Relaxed structures from a DFT study of the Frank partial of interstitial type in BN (F-43m)

They can include metastable forms and reference structures, such as a clean host or a free molecule. Learned potentials proposed many of the starting structures, and made any amorphous part.

A clean dipole's atoms and cell (156 B and 156 N atoms), relaxed in r2SCAN:
312
Lattice="13.4081 -13.5354 0.1104 13.4906 13.5354 -0.0082 0 0 5.1053" pbc="T T T"
N 6.464 -2.783 0.043
N 12.545 6.042 0.04
B 14.045 6.555 0.029
B 9.556 6.706 0.048
N 9.582 8.252 0.034
B 11.082 8.666 0.014
N 16.961 -6.718 0.12
N 12.471 -6.533 0.083
B 18.475 -6.351 0.148
B 9.475 -6.133 0.069
B 13.975 -6.033 0.098
N 9.458 -4.544 0.085
N 13.982 -4.468 0.112
B 15.502 -4 0.129
B 10.964 -3.948 0.1
B 21.582 -2.589 0.125
N 10.955 -2.365 0.118
N 15.517 -2.41 0.138
B 7.931 -1.953 0.125
B 12.484 -1.826 0.119
N 16.987 -0.285 0.116
N 12.491 -0.249 0.121
B 14.002 0.272 0.107
N 14.025 1.849 0.085
N 9.472 1.939 0.117
B 10.991 2.422 0.098
B 15.546 2.396 0.07
B 6.479 2.78 0.053
N 11.016 4 0.073
N 15.555 3.974 0.052
N 6.523 4.38 0.059
B 12.531 4.484 0.059
B 8.027 4.745 0.068
N 8.047 6.324 0.062
N 18.489 -4.766 0.165
B 20.007 -4.416 0.209
B 17.042 -1.952 0.157
B 9.48 0.306 0.181
N 20.052 -2.851 0.265
N 7.995 -0.209 0.26
N 3.935 0.726 1.108
B 3.906 -0.744 1.169
B 21.119 1.036 1.211
B 2.572 1.283 1.169
B 4.217 3.153 1.226
B 14.745 10.689 1.246
N 14.707 12.243 1.211
B 13.295 12.764 1.212
N 13.205 -12.752 1.313
N 11.761 -10.668 1.319
N 16.1 -10.731 1.328
B 13.207 -10.148 1.328
N 8.772 -8.786 1.318
N 13.213 -8.6 1.343
B 10.252 -8.158 1.332
N 10.227 -6.601 1.345
B 7.247 -6.376 1.325
N 7.238 -4.793 1.329
N 4.207 -3.186 1.273
B 5.66 -2.448 1.307
N 23.921 -1.269 1.322
N 5.311 -1.038 1.266
B 22.54 -0.713 1.293
N 22.575 0.773 1.271
B 25.293 1.304 1.302
N 16.297 1.866 1.349
B 17.828 2.45 1.322
N 20.88 2.513 1.281
B 22.33 3.226 1.297
N 13.285 3.951 1.339
N 17.817 4.078 1.314
B 14.799 4.486 1.326
B 10.269 4.561 1.343
B 19.281 4.843 1.304
B 5.786 5 1.313
N 14.799 6.049 1.309
N 10.293 6.129 1.327
N 19.269 6.418 1.304
B 11.799 6.578 1.313
B 16.294 6.63 1.3
B 7.311 6.931 1.339
N 11.816 8.125 1.293
N 16.277 8.184 1.285
B 13.298 8.615 1.281
B 8.85 8.83 1.311
B 17.749 8.833 1.284
N 13.298 10.16 1.257
N 17.671 -8.852 1.377
B 14.7 -8.121 1.356
N 19.21 -6.959 1.432
N 14.714 -6.57 1.374
B 16.225 -6.141 1.394
B 11.724 -6.027 1.36
N 16.242 -4.566 1.409
N 11.716 -4.46 1.375
B 17.76 -4.159 1.435
B 8.705 -4.074 1.363
B 13.233 -3.934 1.387
N 22.308 -3.185 1.397
B 23.812 -2.795 1.37
N 8.682 -2.432 1.394
N 13.238 -2.362 1.397
B 14.763 -1.859 1.403
B 10.208 -1.835 1.402
N 14.754 -0.269 1.386
N 10.232 -0.234 1.434
B 11.738 0.29 1.403
B 16.24 0.269 1.373
N 11.747 1.871 1.376
N 7.189 2.089 1.392
B 13.269 2.384 1.359
B 8.72 2.518 1.378
N 8.754 4.13 1.353
N 20.738 -5.04 1.463
N 17.78 -2.538 1.462
B 19.304 -2.167 1.648
B 7.269 0.366 1.601
N 5.821 -0.105 2.026
N 19.327 -0.653 2.07
B 20.619 -0.098 2.419
B 4.683 1.05 2.36
B 3.428 -2.762 2.533
N 3.293 -1.261 2.486
B 1.881 -0.764 2.493
B 18.394 0.269 2.521
N 1.87 0.773 2.456
N 4.942 2.543 2.499
N 11.115 10.197 2.54
N 15.482 10.187 2.533
B 12.578 10.685 2.526
N 12.608 12.244 2.493
B 13.888 -12.232 2.584
N 13.92 -10.67 2.602
B 11.035 -10.168 2.595
B 15.389 -10.191 2.608
N 15.428 -8.66 2.63
N 11.002 -8.628 2.609
B 12.478 -8.088 2.621
N 7.994 -6.81 2.602
N 12.471 -6.533 2.636
B 9.476 -6.133 2.621
N 9.459 -4.544 2.637
B 6.492 -4.365 2.601
N 6.46 -2.774 2.603
N 21.775 -1.103 2.569
B 24.613 -0.759 2.595
N 24.623 0.785 2.576
B 23.213 1.286 2.555
N 14.025 1.849 2.638
N 18.581 1.924 2.599
B 10.991 2.424 2.648
B 15.546 2.396 2.623
B 6.481 2.766 2.607
N 23.089 2.806 2.573
B 20.115 2.856 2.566
N 11.017 4.001 2.625
N 15.555 3.974 2.604
N 6.521 4.374 2.609
N 20.024 4.418 2.577
B 12.531 4.484 2.611
B 17.061 4.567 2.591
B 8.026 4.742 2.62
B 21.51 5.168 2.586
N 12.546 6.043 2.593
N 17.051 6.155 2.58
N 8.046 6.323 2.614
B 14.045 6.556 2.581
B 9.555 6.705 2.6
B 18.526 6.856 2.578
N 14.042 8.105 2.563
N 9.582 8.251 2.586
N 18.513 8.417 2.57
B 11.082 8.666 2.566
B 15.517 8.655 2.555
B 16.938 -8.271 2.651
N 16.96 -6.717 2.672
B 18.475 -6.351 2.701
B 13.975 -6.033 2.65
N 18.489 -4.765 2.717
N 13.982 -4.468 2.665
B 15.502 -4 2.681
B 10.965 -3.949 2.653
B 21.582 -2.589 2.678
N 10.956 -2.365 2.671
N 15.517 -2.41 2.691
B 7.933 -1.963 2.68
B 17.042 -1.952 2.71
B 12.484 -1.826 2.672
N 16.987 -0.285 2.669
N 12.491 -0.25 2.674
B 9.48 0.317 2.731
B 14.002 0.272 2.66
N 9.474 1.943 2.668
B 20.007 -4.416 2.762
N 20.052 -2.851 2.818
N 7.999 -0.184 2.815
B 3.94 -0.715 3.729
N 3.9 0.739 3.667
B 2.552 1.287 3.724
N 4.224 -3.156 3.827
N 5.444 -0.866 3.795
B 22.54 -0.713 3.846
N 22.575 0.773 3.823
B 21.119 1.036 3.764
N 20.88 2.513 3.834
B 4.213 3.155 3.779
B 22.33 3.227 3.85
N 11.816 8.126 3.846
N 16.281 8.191 3.837
B 13.298 8.616 3.833
B 17.76 8.846 3.837
N 13.297 10.159 3.81
B 14.741 10.688 3.799
N 14.697 12.244 3.764
B 13.29 12.764 3.765
N 13.206 -12.752 3.866
N 11.761 -10.668 3.872
N 16.093 -10.727 3.88
B 13.208 -10.148 3.881
N 17.669 -8.851 3.926
N 8.772 -8.786 3.871
N 13.214 -8.6 3.896
B 10.252 -8.158 3.885
B 14.7 -8.121 3.909
N 10.227 -6.601 3.898
N 14.714 -6.57 3.927
B 7.248 -6.378 3.876
B 16.225 -6.142 3.946
B 11.724 -6.027 3.913
N 7.24 -4.8 3.88
N 11.716 -4.46 3.928
B 8.706 -4.076 3.915
B 13.233 -3.934 3.94
B 23.812 -2.795 3.923
B 5.697 -2.388 3.869
N 8.683 -2.435 3.946
N 13.238 -2.362 3.949
N 23.922 -1.269 3.875
N 14.754 -0.269 3.939
B 16.24 0.269 3.926
B 25.294 1.304 3.855
N 11.745 1.871 3.928
N 16.297 1.866 3.901
N 7.235 2.147 3.946
B 13.268 2.384 3.912
B 17.828 2.449 3.875
B 8.736 2.549 3.931
N 13.285 3.952 3.892
N 8.767 4.146 3.905
N 17.817 4.078 3.867
B 14.799 4.487 3.878
B 10.273 4.569 3.896
B 19.281 4.842 3.856
B 5.785 4.998 3.864
N 10.296 6.133 3.88
N 14.8 6.051 3.861
N 19.27 6.416 3.856
B 11.8 6.58 3.866
B 16.296 6.633 3.853
B 7.311 6.93 3.891
B 8.85 8.83 3.864
N 19.21 -6.96 3.984
N 20.738 -5.04 4.015
N 16.242 -4.566 3.962
B 17.76 -4.159 3.988
N 22.308 -3.185 3.95
N 17.78 -2.538 4.014
B 14.763 -1.859 3.956
B 10.207 -1.835 3.953
N 10.228 -0.236 3.985
B 11.736 0.29 3.955
B 19.304 -2.167 4.201
B 7.29 0.485 4.151
N 5.896 0.213 4.467
N 19.327 -0.653 4.622
B 4.728 1.09 4.88
N 3.297 -1.263 5.017
B 1.882 -0.765 5.034
B 20.619 -0.098 4.971
N 1.871 0.773 5.013
N 4.936 2.573 5.046
N 12.608 12.244 5.047
B 13.889 -12.232 5.141
B 11.034 -10.168 5.148
B 6.496 -4.366 5.146
B 3.428 -2.764 5.08
N 21.775 -1.103 5.122
B 24.613 -0.759 5.149
B 18.394 0.269 5.074
N 24.623 0.785 5.129
B 23.213 1.286 5.108
N 23.089 2.806 5.126
B 20.115 2.856 5.119
N 20.024 4.418 5.13
B 17.061 4.567 5.143
B 21.509 5.169 5.139
N 17.051 6.155 5.132
B 18.526 6.856 5.129
N 14.042 8.105 5.115
N 18.514 8.416 5.121
B 15.517 8.655 5.107
N 11.115 10.197 5.093
N 15.482 10.187 5.084
B 12.578 10.685 5.079
N 13.921 -10.67 5.156
B 15.39 -10.191 5.162
N 15.428 -8.66 5.184
N 11.002 -8.628 5.161
B 16.938 -8.272 5.204
B 12.478 -8.088 5.174
N 7.994 -6.809 5.156
N 18.581 1.924 5.152
